Relaxed structures: F-43m ZnS(110) on Pnma Sb2S3(101)

3 cells of ZnS(110) on 1 of Sb2S3(101), with [1-10] along [010]; the film is strained by +1.1% and −0.5% in the plane and +0.1% along its normal. The learned potential PET-MAD placed the film on the substrate, for up to three pairs of terminations. DFT then relaxed up to 6 Å on each side of the interface, with the rest of the substrate held and the rest of the film rigid, and the same atoms of each slab alone.

The interface (66 S, 24 Sb and 30 Zn atoms), relaxed in r2SCAN+rVV10:
120
Lattice="3.8389 0 0 0 16.0262 0 0 0 57.6" pbc="T T F"
S 2.878 14.323 6.795
S 0.963 11.507 8.114
Sb 0.959 13.998 8.372
S 0.954 8.05 8.513
Sb 2.872 6.458 8.865
Sb 2.887 10.725 9.806
S 0.957 4.126 9.883
Sb 2.879 2.115 10.366
S 2.88 12.975 10.766
S 0.958 0.448 11.15
S 2.874 6.793 11.326
S 0.963 10.221 11.891
Sb 0.95 5.087 12.145
S 2.881 3.066 12.623
Sb 0.956 12.537 12.725
Sb 0.96 0.814 13.661
S 2.879 15.173 13.8
Sb 2.879 9.296 14.121
S 2.879 11.801 14.446
S 2.879 6.206 14.773
S 0.96 9.19 15.79
S 0.96 3.594 16.117
Sb 0.96 6.1 16.443
S 0.96 0.222 16.763
Sb 2.879 14.581 16.902
Sb 2.879 2.832 17.826
S 0.96 12.333 17.909
Sb 2.879 10.304 18.378
S 2.879 5.137 18.711
S 0.96 8.61 19.174
S 2.879 14.956 19.401
S 0.96 2.402 19.864
Sb 0.96 13.263 20.197
Sb 0.96 4.708 20.749
S 2.879 11.233 20.666
Sb 0.96 8.985 21.673
S 2.879 7.317 21.812
Sb 2.879 1.44 22.132
S 2.879 3.946 22.458
S 2.879 14.377 22.785
S 0.96 1.334 23.802
S 0.96 11.765 24.129
Sb 0.96 14.271 24.454
S 0.96 8.393 24.775
Sb 2.879 6.726 24.914
Sb 2.881 10.998 25.829
S 0.959 4.446 26.016
Sb 2.881 2.422 26.545
S 2.88 13.325 26.65
S 0.96 0.746 27.411
S 2.878 7.111 27.422
S 0.96 10.613 27.821
Sb 0.957 5.441 28.25
Sb 0.958 12.917 28.69
S 2.879 3.437 28.778
Sb 0.959 1.088 29.902
Sb 2.882 9.703 30.199
S 2.879 15.5 30.157
S 2.879 12.169 30.366
S 0.962 9.417 31.823
S 2.885 1.504 33.444
S 2.885 6.825 33.462
S 2.885 12.229 33.573
Zn 0.966 11.019 33.746
Zn 0.966 0.431 34.028
Zn 0.966 5.81 34.046
Zn 2.886 2.764 35.416
Zn 2.886 8.14 35.412
S 0.967 4.083 35.516
S 0.967 9.448 35.486
Zn 2.885 13.431 35.486
S 0.966 14.787 35.544
Zn 0.967 0.122 37.433
S 2.886 1.455 37.373
Zn 0.967 5.464 37.429
S 2.887 6.787 37.365
Zn 0.967 10.783 37.394
S 2.886 12.112 37.413
Zn 2.887 2.773 39.297
S 0.967 4.099 39.297
Zn 2.887 8.116 39.297
S 0.967 9.441 39.297
Zn 2.887 13.458 39.297
S 0.967 14.784 39.297
Zn 0.968 0.102 41.197
S 2.886 1.428 41.197
Zn 0.968 5.445 41.197
S 2.886 6.77 41.197
Zn 0.968 10.787 41.197
S 2.886 12.112 41.197
Zn 2.887 2.773 43.097
S 0.967 4.099 43.097
Zn 2.887 8.116 43.097
S 0.967 9.441 43.097
Zn 2.887 13.458 43.097
S 0.967 14.784 43.097
Zn 0.968 0.102 44.998
S 2.886 1.428 44.997
Zn 0.968 5.445 44.998
S 2.886 6.77 44.997
Zn 0.968 10.787 44.998
S 2.886 12.112 44.997
Zn 2.887 2.782 46.869
S 0.967 4.116 46.915
Zn 2.887 8.124 46.869
S 0.967 9.458 46.915
Zn 2.887 13.466 46.869
S 0.967 14.8 46.915
S 2.885 1.428 48.777
S 2.885 6.77 48.777
S 2.885 12.113 48.777
Zn 0.967 0.1 48.87
Zn 0.967 5.442 48.87
Zn 0.967 10.784 48.87
Zn 2.882 3.153 50.257
Zn 2.882 8.495 50.257
Zn 2.882 13.837 50.257
S 0.963 4.191 50.81
S 0.963 9.533 50.81
S 0.963 14.876 50.81

The strained slab of F-43m ZnS(110) alone (30 S and 30 Zn atoms), relaxed in r2SCAN+rVV10:
60
Lattice="3.8389 0 0 0 16.0262 0 0 0 30.72" pbc="T T F"
S 2.885 1.526 6.696
S 2.886 6.867 6.696
S 2.886 12.209 6.696
Zn 0.965 0.493 7.252
Zn 0.965 5.834 7.251
Zn 0.965 11.176 7.253
Zn 2.888 2.777 8.636
Zn 2.889 8.118 8.636
Zn 2.889 13.461 8.636
S 0.969 4.106 8.733
S 0.969 9.448 8.734
S 0.969 14.79 8.733
Zn 0.969 0.119 10.638
S 2.888 1.451 10.594
Zn 0.969 5.461 10.638
S 2.888 6.794 10.593
Zn 0.969 10.803 10.639
S 2.888 12.136 10.594
Zn 2.888 2.776 12.511
S 0.968 4.102 12.511
Zn 2.888 8.118 12.511
S 0.968 9.444 12.511
Zn 2.888 13.46 12.511
S 0.968 14.786 12.511
Zn 0.969 0.105 14.411
S 2.887 1.431 14.411
Zn 0.969 5.447 14.411
S 2.887 6.773 14.411
Zn 0.969 10.789 14.411
S 2.887 12.115 14.411
Zn 2.888 2.776 16.312
S 0.968 4.102 16.311
Zn 2.888 8.118 16.312
S 0.968 9.444 16.311
Zn 2.888 13.46 16.312
S 0.968 14.786 16.311
Zn 0.969 0.105 18.212
S 2.887 1.431 18.211
Zn 0.969 5.447 18.212
S 2.887 6.773 18.211
Zn 0.969 10.789 18.212
S 2.887 12.115 18.211
Zn 2.888 2.785 20.084
S 0.967 4.119 20.13
Zn 2.888 8.127 20.084
S 0.967 9.461 20.13
Zn 2.888 13.469 20.084
S 0.967 14.803 20.13
S 2.886 1.431 21.991
S 2.886 6.773 21.991
S 2.886 12.115 21.991
Zn 0.968 0.102 22.084
Zn 0.968 5.444 22.084
Zn 0.968 10.786 22.084
Zn 2.883 3.156 23.471
Zn 2.883 8.498 23.471
Zn 2.883 13.84 23.471
S 0.964 4.194 24.024
S 0.964 9.536 24.024
S 0.964 14.878 24.024
